Relaxed crystal structures

CsRuIrSi2 (I-4m2), relaxed in r2SCAN:
{"group": "I-4m2", "cell": {"a": 4.191, "c": 14.02}, "sites": [["Cs", "2a", 0, 0, 0], ["Ru", "2c", 0, 0.5, 0.25], ["Ir", "2d", 0, 0.5, 0.75], ["Si", "4e", 0, 0, 0.3225]]}

RuIrSn8 (C222), relaxed in r2SCAN:
{"group": "C222", "cell": {"a": 6.276, "b": 11.776, "c": 6.295}, "sites": [["Ru", "2a", 0, 0, 0], ["Ir", "2c", 0.5, 0, 0.5], ["Sn", "8l", 0.1825, 0.1293, 0.6832], ["Sn", "8l", 0.3116, 0.127, 0.1825]]}

RuIrSn6 (C2221), relaxed in r2SCAN:
{"group": "C222_1", "cell": {"a": 17.471, "b": 6.341, "c": 6.335}, "sites": [["Ru", "4a", 0.3302, 0, 0], ["Ir", "4a", 0.1662, 0, 0], ["Sn", "8c", 0.2501, 0.1594, 0.3412], ["Sn", "8c", 0.4186, 0.3146, 0.1816], ["Sn", "8c", 0.082, 0.319, 0.1867]]}

Ru3IrGa3Si2 (I4mm), relaxed in r2SCAN:
{"group": "I4mm", "cell": {"a": 3.067, "c": 25.634}, "sites": [["Ga", "2a", 0, 0, 0], ["Ir", "2a", 0, 0, 0.5617], ["Ru", "2a", 0, 0, 0.4443], ["Ga", "2a", 0, 0, 0.1163], ["Ga", "2a", 0, 0, 0.8916], ["Ru", "2a", 0, 0, 0.6825], ["Ru", "2a", 0, 0, 0.3235], ["Si", "2a", 0, 0, 0.2252], ["Si", "2a", 0, 0, 0.7813]]}

CsRuIrGeAs (Imm2), relaxed in r2SCAN:
{"group": "Imm2", "cell": {"a": 4.103, "b": 4.148, "c": 14.614}, "sites": [["Cs", "2a", 0, 0, 0], ["Ru", "2b", 0, 0.5, 0.2465], ["Ir", "2b", 0, 0.5, 0.7445], ["Ge", "2a", 0, 0, 0.3335], ["As", "2a", 0, 0, 0.6598]]}

Mg2RuIrSi2 (P-4m2), relaxed in r2SCAN:
{"group": "P-4m2", "cell": {"a": 4.09, "c": 5.93}, "sites": [["Ru", "1a", 0, 0, 0], ["Ir", "1b", 0.5, 0.5, 0], ["Si", "2g", 0, 0.5, 0.213], ["Mg", "2g", 0, 0.5, 0.6736]]}

LiMgRuIrSi2 (P2221), relaxed in r2SCAN:
{"group": "P222_1", "cell": {"a": 5.767, "b": 5.941, "c": 5.771}, "sites": [["Ru", "2a", 0.2518, 0, 0], ["Ir", "2a", 0.7488, 0, 0], ["Si", "2c", 0, 0.2079, 0.25], ["Si", "2d", 0.5, 0.7962, 0.25], ["Mg", "2c", 0, 0.6728, 0.25], ["Li", "2d", 0.5, 0.331, 0.25]]}

Na4RuIr3Si4 (P-42m), relaxed in r2SCANh:
{"group": "P-42m", "cell": {"a": 5.793, "c": 6.784}, "sites": [["Ru", "1a", 0, 0, 0], ["Ir", "1d", 0.5, 0.5, 0], ["Ir", "2e", 0.5, 0, 0], ["Si", "4n", 0.2471, 0.2471, 0.1733], ["Na", "4n", 0.2506, 0.2506, 0.6526]]}

Na4RuIr3Ge4 (P-42m), relaxed in r2SCANh:
{"group": "P-42m", "cell": {"a": 5.858, "c": 6.841}, "sites": [["Ru", "1a", 0, 0, 0], ["Ir", "1d", 0.5, 0.5, 0], ["Ir", "2e", 0.5, 0, 0], ["Ge", "4n", 0.247, 0.247, 0.1897], ["Na", "4n", 0.2521, 0.2521, 0.6586]]}

Na4RuIr3Ge4 (P-42m), relaxed in r2SCAN:
{"group": "P-42m", "cell": {"a": 5.839, "c": 6.894}, "sites": [["Ru", "1a", 0, 0, 0], ["Ir", "1d", 0.5, 0.5, 0], ["Ir", "2e", 0.5, 0, 0], ["Ge", "4n", 0.2474, 0.2474, 0.1936], ["Na", "4n", 0.2521, 0.2521, 0.6573]]}

Na4RuIr3Ge4 (Pm), relaxed in r2SCAN:
{"group": "Pm", "cell": {"a": 7.585, "b": 4.176, "c": 6.583, "beta": 90.18}, "sites": [["Na", "1a", 0.01, 0, 0.69], ["Na", "1a", 0.509, 0, 0.8973], ["Na", "1b", 1.0258, 0.5, 0.3989], ["Na", "1b", 0.5307, 0.5, 0.19], ["Ru", "1a", 0.1505, 0, 0.1096], ["Ir", "1a", 0.6522, 0, 0.4775], ["Ir", "1b", 0.8857, 0.5, 0.9777], ["Ir", "1b", 0.384, 0.5, 0.6088], ["Ge", "1a", 0.3303, 0, 0.417], ["Ge", "1a", 0.8322, 0, 0.1681], ["Ge", "1b", 0.7061, 0.5, 0.669], ["Ge", "1b", 0.2076, 0.5, 0.9201]]}

Na4RuIr3Ge4 (P-4m2), relaxed in r2SCAN:
{"group": "P-4m2", "cell": {"a": 4.151, "c": 13.654}, "sites": [["Ru", "1a", 0, 0, 0], ["Ir", "1b", 0.5, 0.5, 0], ["Ir", "1c", 0.5, 0.5, 0.5], ["Ir", "1d", 0, 0, 0.5], ["Ge", "2g", 0, 0.5, 0.0943], ["Ge", "2g", 0, 0.5, 0.5978], ["Na", "2g", 0, 0.5, 0.8297], ["Na", "2g", 0, 0.5, 0.3286]]}
